Relaxed structures from a DFT study of the 180° domain wall on (11-20) in wurtzite AlP

They can include metastable forms and reference structures, such as a clean host or a free molecule. Learned potentials proposed many of the starting structures, and made any amorphous part.

The unit cell (AlP), relaxed in r2SCAN+rVV10:
{"group": "P6_3mc", "cell": {"a": 3.975, "c": 6.258}, "sites": [["Al", "2b", "1/3", "2/3", 0.0596], ["P", "2b", "1/3", "2/3", 0.4404]]}

The unit cell (AlP), relaxed in LDA:
{"group": "P6_3mc", "cell": {"a": 3.949, "c": 6.204}, "sites": [["Al", "2b", "1/3", "2/3", 0.0592], ["P", "2b", "1/3", "2/3", 0.4408]]}

The unit cell (AlP), relaxed in HSE06:
{"group": "P6_3mc", "cell": {"a": 3.983, "c": 6.254}, "sites": [["Al", "2b", "1/3", "2/3", 0.0593], ["P", "2b", "1/3", "2/3", 0.4407]]}

The unit cell (AlP), relaxed in r2SCAN:
{"group": "P6_3mc", "cell": {"a": 3.982, "c": 6.269}, "sites": [["Al", "2b", "1/3", "2/3", 0.0597], ["P", "2b", "1/3", "2/3", 0.4403]]}

The unit cell (AlP), relaxed in PBEsol:
{"group": "P6_3mc", "cell": {"a": 3.976, "c": 6.243}, "sites": [["Al", "2b", "1/3", "2/3", 0.0592], ["P", "2b", "1/3", "2/3", 0.4408]]}
